Relaxed surfaces of SrSO4 (Cmcm)

Miller indices refer to the conventional cell with roughly a = 7.3 Å, b = 6.5 Å, c = 7.3 Å. A slab's termination, or an adsorbate's site, needn't be the most stable one. Unless it was free, the lattice is the bulk crystal's, which may come from another functional.

A (100) slab (24 O, 6 S and 6 Sr atoms), relaxed in r2SCAN:
36
Lattice="6.5032 0 0 0 7.3764 0 0 0 25.0652" pbc="T T F"
O 0.093 1.844 7.723
O 6.41 5.532 7.723
O 1.97 0.661 8.763
S 1.063 1.844 8.814
O 1.97 3.027 8.763
O 4.533 4.349 8.763
S 5.44 5.532 8.814
O 4.533 6.715 8.763
Sr 4.356 1.844 8.955
Sr 2.147 5.532 8.955
O 0.302 1.844 10.099
O 6.201 5.532 10.099
O 3.436 1.844 11.337
O 3.067 5.532 11.337
O 5.19 0.655 12.533
Sr 1.055 1.844 12.533
S 4.311 1.844 12.533
O 5.19 3.033 12.533
O 1.313 4.343 12.533
S 2.192 5.532 12.533
Sr 5.448 5.532 12.533
O 1.313 6.722 12.533
O 3.436 1.844 13.728
O 3.067 5.532 13.728
O 0.302 1.844 14.966
O 6.201 5.532 14.966
Sr 4.356 1.844 16.11
Sr 2.147 5.532 16.11
O 1.97 0.661 16.302
S 1.063 1.844 16.251
O 1.97 3.027 16.302
O 4.533 4.349 16.302
S 5.44 5.532 16.251
O 4.533 6.715 16.302
O 0.093 1.844 17.342
O 6.41 5.532 17.342

A (001) slab (16 O, 4 S and 4 Sr atoms), relaxed in r2SCAN:
24
Lattice="4.8788 0 0 -0.5446 4.8483 0 0 0 28.8434" pbc="T T F"
O 2.971 3.324 7.712
O 3.839 0.626 8.829
O 0.193 3.885 8.829
S 3.587 4.013 8.847
Sr 1.456 1.629 8.927
O 3.044 3.405 10.095
O 1.279 1.431 11.388
S 0.693 0.775 12.583
O 4.099 0.922 12.583
Sr 2.86 3.199 12.572
O 0.459 4.177 12.583
O 1.285 1.437 13.767
O 3.049 3.411 15.077
O 3.875 0.672 16.26
Sr 1.475 1.65 16.271
O 0.235 3.926 16.26
S 3.641 4.073 16.261
O 3.055 3.417 17.455
O 1.291 1.444 18.748
Sr 2.878 3.219 19.917
S 0.747 0.836 19.996
O 4.141 0.963 20.014
O 0.495 4.223 20.014
O 1.363 1.524 21.132

A (010) slab (32 O, 8 S and 8 Sr atoms), relaxed in r2SCAN:
48
Lattice="7.2746 0 0 0 7.3764 0 0 0 28.0639" pbc="T T F"
O 1.225 1.844 7.754
O 6.049 1.844 7.754
S 0 1.844 8.561
Sr 3.637 1.844 8.633
O 3.637 4.325 8.804
O 3.637 6.74 8.804
O 0 0.642 9.465
O 0 3.046 9.465
S 3.637 5.532 9.642
Sr 0 5.532 9.86
O 2.442 5.532 10.542
O 4.833 5.532 10.542
O 2.446 1.844 10.972
O 4.829 1.844 10.972
Sr 0 1.844 11.782
S 3.637 1.844 11.853
O 0 4.345 12.132
O 0 6.719 12.132
O 3.637 0.655 12.733
O 3.637 3.033 12.733
Sr 3.637 5.532 12.94
S 0 5.532 13.024
O 1.198 5.532 13.887
O 6.076 5.532 13.887
O 1.198 1.844 14.177
O 6.076 1.844 14.177
S 0 1.844 15.04
Sr 3.637 1.844 15.124
O 3.637 4.343 15.331
O 3.637 6.721 15.331
O 0 0.657 15.932
O 0 3.031 15.932
S 3.637 5.532 16.21
Sr 0 5.532 16.281
O 2.446 5.532 17.091
O 4.829 5.532 17.091
O 2.442 1.844 17.522
O 4.833 1.844 17.522
Sr 0 1.844 18.204
S 3.637 1.844 18.422
O 0 4.331 18.599
O 0 6.734 18.599
O 3.637 0.637 19.26
O 3.637 3.051 19.26
Sr 3.637 5.532 19.431
S 0 5.532 19.502
O 1.225 5.532 20.309
O 6.049 5.532 20.309

A (201) slab (32 O, 8 S and 8 Sr atoms), relaxed in r2SCAN:
48
Lattice="6.5032 0 0 -3.2516 8.2244 0 0 0 28.962" pbc="T T F"
O 3.311 7.168 7.682
O -1.2 5.78 8.072
S -2.182 6.713 8.646
Sr 1.065 6.736 8.834
O -1.374 7.857 9.192
O -0.075 2.319 9.428
O 4.55 0.77 9.739
O 3.553 6.083 9.775
S 5.452 1.782 10.369
Sr 2.156 1.674 10.521
O 4.533 2.829 10.889
O 0.212 5.637 10.936
O -0.303 1.153 11.496
O 1.941 4.005 11.451
Sr 4.318 5.072 11.949
S 1.071 5.068 12.003
O 3.088 0.61 12.626
O 1.958 6.115 12.555
O 0.183 4.523 13.053
O -1.93 7.264 13.192
S 2.203 0.109 13.708
Sr 5.459 0.12 13.694
O 1.323 1.199 14.191
O 3.435 3.972 14.166
O 5.181 2.381 14.771
O -0.184 7.832 14.796
Sr 1.044 3.46 15.268
S 4.3 3.47 15.254
O -1.321 4.541 15.77
O 3.069 7.281 15.909
O 3.415 2.97 16.336
O 1.294 5.689 16.407
Sr -1.066 6.732 17.013
S 2.181 6.736 16.958
O 0.303 2.427 17.466
O 1.311 7.799 17.511
O 3.039 6.167 18.026
O 1.97 0.751 18.073
Sr 4.348 1.906 18.441
S 1.052 1.798 18.593
O 1.953 2.81 19.223
O -0.301 5.721 19.187
O 0.075 1.26 19.534
O 4.625 3.948 19.77
Sr 2.187 5.068 20.128
S -1.069 5.092 20.316
O -2.051 6.024 20.89
O -0.059 4.637 21.28
